Relaxed structures: F-43m TiNiSn(110) on Pn-3m Cu2O(110)

1 cell of TiNiSn(110) on 1 of Cu2O(110), with [1-10] along [001]; the film is strained by +1.7% and +1.7% in the plane and −1.3% along its normal. The learned potential PET-MAD placed the film on the substrate, for up to three pairs of terminations. DFT then relaxed up to 6 Å on each side of the interface, with the rest of the substrate held and the rest of the film rigid, and the same atoms of each slab alone.

The interface (32 Cu, 11 Ni, 16 O, 11 Sn and 11 Ti atoms), relaxed in r2SCAN+rVV10:
81
Lattice="4.2398 0 0 0 5.996 0 0 0 57.6" pbc="T T F"
Cu 1.817 3.002 6.526
O 2.245 0.005 7.208
O 0.049 3.002 7.178
Cu 3.363 1.411 7.337
Cu 3.365 4.595 7.341
Cu 1.143 0.005 8.655
Cu 0.923 2.997 8.841
O 0.05 0.005 10.155
Cu 3.24 1.518 10.198
O 2.153 3.004 10.221
Cu 3.244 4.486 10.192
Cu 1.06 0 11.677
Cu 1.06 2.998 11.677
O 2.12 0 13.176
Cu 3.18 1.499 13.176
O 0 2.998 13.176
Cu 3.18 4.497 13.176
Cu 1.06 0 14.675
Cu 1.06 2.998 14.675
O 0 0 16.174
Cu 3.18 1.499 16.174
O 2.12 2.998 16.174
Cu 3.18 4.497 16.174
Cu 1.06 0 17.673
Cu 1.06 2.998 17.673
O 2.12 0 19.172
Cu 3.18 1.499 19.172
O 0 2.998 19.172
Cu 3.18 4.497 19.172
Cu 1.06 0 20.671
Cu 1.06 2.998 20.671
O 0 0 22.17
Cu 3.18 1.499 22.17
O 2.12 2.998 22.17
Cu 3.18 4.497 22.17
Cu 1.06 0 23.669
Cu 1.06 2.998 23.669
O 4.197 3 25.123
O 2.096 0.003 25.181
Cu 3.156 1.496 25.167
Cu 3.159 4.507 25.17
Cu 1.091 3.013 26.562
Cu 1.117 0.016 26.731
O 2.216 3.023 27.951
Cu 3.262 1.536 28.075
Cu 3.307 4.491 28.074
O 0.14 0.033 28.277
Ti 0.25 0.116 30.164
Cu 2.372 4.607 30.43
Ni 2.381 1.443 30.521
Sn 0.268 2.961 30.498
Sn 2.366 0.011 32.594
Ti 2.369 2.986 32.565
Ni 0.246 4.512 32.554
Ti 0.247 0.017 34.604
Ni 2.368 1.539 34.622
Sn 0.248 3.005 34.607
Sn 2.368 0.006 36.661
Ti 2.368 3.021 36.661
Ni 0.249 4.528 36.662
Ti 0.248 0.022 38.718
Ni 2.369 1.53 38.718
Sn 0.248 3.004 38.718
Sn 2.368 0.006 40.774
Ti 2.368 3.021 40.775
Ni 0.249 4.528 40.775
Ti 0.248 0.022 42.831
Ni 2.369 1.53 42.832
Sn 0.248 3.004 42.831
Sn 2.368 0.006 44.888
Ti 2.368 3.021 44.888
Ni 0.249 4.528 44.888
Ti 0.248 0.019 46.921
Ni 2.371 1.532 46.925
Sn 0.248 3.002 46.942
Ti 2.371 3.02 49.017
Ni 0.249 4.539 48.993
Sn 2.367 5.985 48.95
Ti 0.248 0.132 50.893
Ni 2.369 1.582 50.906
Sn 0.247 3.04 51.142

The strained slab of F-43m TiNiSn(110) alone (11 Ni, 11 Sn and 11 Ti atoms), relaxed in r2SCAN+rVV10:
33
Lattice="4.2398 0 0 0 5.996 0 0 0 34.56" pbc="T T F"
Sn 0.265 3.099 6.867
Ti 0.265 0.119 7.151
Ni 2.385 1.552 7.158
Ti 2.385 3.011 9.015
Ni 0.265 4.572 9.046
Sn 2.385 5.982 9.11
Ti 0.265 0.051 11.125
Ni 2.385 1.542 11.127
Sn 0.265 3.023 11.1
Sn 2.385 0.016 13.168
Ti 2.384 3.031 13.168
Ni 0.266 4.538 13.168
Ti 0.265 0.033 15.225
Ni 2.386 1.54 15.225
Sn 0.265 3.014 15.225
Sn 2.385 0.016 17.281
Ti 2.384 3.031 17.282
Ni 0.266 4.538 17.282
Ti 0.265 0.033 19.338
Ni 2.386 1.54 19.338
Sn 0.265 3.014 19.338
Sn 2.385 0.016 21.395
Ti 2.384 3.031 21.395
Ni 0.266 4.538 21.395
Ti 0.265 0.029 23.428
Ni 2.387 1.542 23.431
Sn 0.265 3.012 23.448
Sn 2.384 0 25.457
Ti 2.388 3.03 25.524
Ni 0.266 4.549 25.5
Ti 0.265 0.142 27.4
Ni 2.386 1.592 27.413
Sn 0.264 3.05 27.649
